Relaxed structures: F-43m ZnTe(110) on Fm-3m KCl(100)

3 cells of ZnTe(110) on 4 of KCl(100), with [001] along [001]; the film is strained by +2.5% and −3.3% in the plane and −0.2% along its normal. The learned potential PET-MAD placed the film on the substrate, for up to three pairs of terminations. DFT then relaxed up to 6 Å on each side of the interface, with the rest of the substrate held and the rest of the film rigid, and the same atoms of each slab alone.

The interface (24 Cl, 24 K, 27 Te and 27 Zn atoms), relaxed in r2SCAN+rVV10:
102
Lattice="4.4126 4.4126 0 -8.8252 8.8252 0 0 0 50.4" pbc="T T F"
Cl -0.002 0.002 7.024
Cl -4.415 4.414 7.024
Cl -0.002 4.414 7.024
Cl -4.415 8.827 7.024
K -2.207 2.208 7.05
K 2.205 2.208 7.05
K -6.62 6.621 7.05
K -2.207 6.621 7.05
Cl -2.204 2.209 10.143
Cl 2.209 2.209 10.143
K -4.405 4.418 10.142
K 0.007 4.418 10.142
Cl -6.617 6.622 10.143
Cl -2.204 6.622 10.143
K -8.818 8.83 10.142
K -4.405 8.83 10.142
Cl 0 0 13.267
K -2.206 2.206 13.267
K 2.206 2.206 13.267
Cl -4.413 4.413 13.267
Cl 0 4.413 13.267
K -6.619 6.619 13.267
K -2.206 6.619 13.267
Cl -4.413 8.825 13.267
K 0 0 16.387
Cl -2.206 2.206 16.387
Cl 2.206 2.206 16.387
K -4.413 4.413 16.387
K 0 4.413 16.387
Cl -6.619 6.619 16.387
Cl -2.206 6.619 16.387
K -4.413 8.825 16.387
Cl -4.4 8.808 19.448
K -2.172 2.215 19.481
Cl 4.38 4.421 19.543
K -2.212 6.595 19.467
Cl 0.029 8.763 19.548
K -6.61 11.003 19.454
K -2.197 11.017 19.521
Cl 0.035 4.42 19.619
Cl -2.223 6.517 22.445
Cl -6.646 10.966 22.42
K -4.406 8.774 22.556
Cl -2.181 11.001 22.586
K -0.053 8.786 22.746
K -4.373 13.147 22.739
K 0.115 4.454 22.905
Cl -1.986 2.315 23.718
Te 2.297 3.572 25.899
Te -0.655 6.518 25.918
Te -3.583 9.463 25.947
Zn 1.914 6.143 26.062
Zn -1.204 8.885 26.668
Zn -4.16 11.846 26.655
Zn 1.302 2.668 28.131
Te -1.301 2.915 28.103
Zn -1.556 5.514 28.144
Te -4.181 5.88 28.248
Zn -4.573 8.469 28.158
Te -7.161 8.865 28.239
Te 2.384 3.672 30.326
Zn 2.073 6.281 30.299
Te -0.537 6.594 30.33
Te -3.492 9.546 30.328
Zn -0.895 9.188 30.364
Zn -3.845 12.146 30.359
Zn 1.317 2.588 32.478
Te -1.279 2.932 32.478
Zn -1.624 5.53 32.478
Te -4.221 5.874 32.478
Zn -4.566 8.472 32.478
Te -7.162 8.816 32.478
Te 2.398 3.667 34.625
Zn 2.053 6.265 34.624
Te -0.544 6.609 34.625
Zn -0.889 9.207 34.624
Te -3.485 9.551 34.625
Zn -3.831 12.149 34.624
Zn 1.317 2.588 36.771
Te -1.279 2.932 36.771
Zn -1.624 5.53 36.771
Te -4.221 5.874 36.771
Zn -4.566 8.472 36.771
Te -7.162 8.816 36.771
Te 2.38 3.652 38.936
Zn 2.04 6.254 38.885
Te -0.562 6.594 38.936
Zn -0.902 9.195 38.885
Te -3.504 9.535 38.936
Zn -3.844 12.137 38.885
Te -1.281 2.935 41.028
Te -4.223 5.877 41.028
Te -7.165 8.819 41.028
Zn 1.324 2.599 41.141
Zn -1.618 5.541 41.141
Zn -4.56 8.482 41.141
Zn 1.707 5.926 42.637
Zn -1.234 8.868 42.637
Zn -4.176 11.809 42.637
Te 2.275 3.551 43.391
Te -0.667 6.493 43.391
Te -3.608 9.435 43.391

The strained slab of F-43m ZnTe(110) alone (27 Te and 27 Zn atoms), relaxed in r2SCAN+rVV10:
54
Lattice="4.4126 4.4126 0 -8.8252 8.8252 0 0 0 30.72" pbc="T T F"
Te 2.294 3.558 6.596
Te -0.648 6.5 6.596
Te -3.59 9.441 6.596
Zn 1.726 5.933 7.347
Zn -1.216 8.874 7.349
Zn -4.158 11.816 7.349
Zn 1.34 2.603 8.845
Zn -1.602 5.546 8.845
Zn -4.544 8.486 8.845
Te -1.266 2.94 8.957
Te -4.208 5.881 8.958
Te -7.149 8.822 8.958
Te 2.396 3.656 11.053
Zn 2.055 6.257 11.097
Te -0.545 6.598 11.053
Zn -0.887 9.199 11.097
Te -3.488 9.539 11.053
Zn -3.828 12.14 11.097
Zn 1.33 2.589 13.212
Te -1.266 2.933 13.212
Zn -1.611 5.531 13.212
Te -4.208 5.875 13.212
Zn -4.553 8.473 13.212
Te -7.149 8.816 13.212
Te 2.411 3.668 15.358
Zn 2.066 6.266 15.358
Te -0.53 6.61 15.358
Zn -0.876 9.208 15.358
Te -3.472 9.552 15.358
Zn -3.818 12.15 15.358
Zn 1.33 2.589 17.504
Te -1.266 2.933 17.504
Zn -1.611 5.531 17.504
Te -4.208 5.875 17.504
Zn -4.553 8.473 17.504
Te -7.149 8.816 17.504
Zn 2.053 6.255 19.619
Zn -0.889 9.196 19.619
Zn -3.831 12.138 19.619
Te 2.393 3.653 19.669
Te -0.549 6.595 19.669
Te -3.491 9.536 19.669
Te -1.268 2.936 21.762
Te -4.21 5.878 21.762
Te -7.152 8.819 21.762
Zn 1.337 2.6 21.874
Zn -1.605 5.542 21.874
Zn -4.547 8.483 21.874
Zn 1.72 5.927 23.37
Zn -1.221 8.869 23.37
Zn -4.163 11.81 23.37
Te 2.288 3.552 24.125
Te -0.653 6.494 24.125
Te -3.595 9.436 24.125
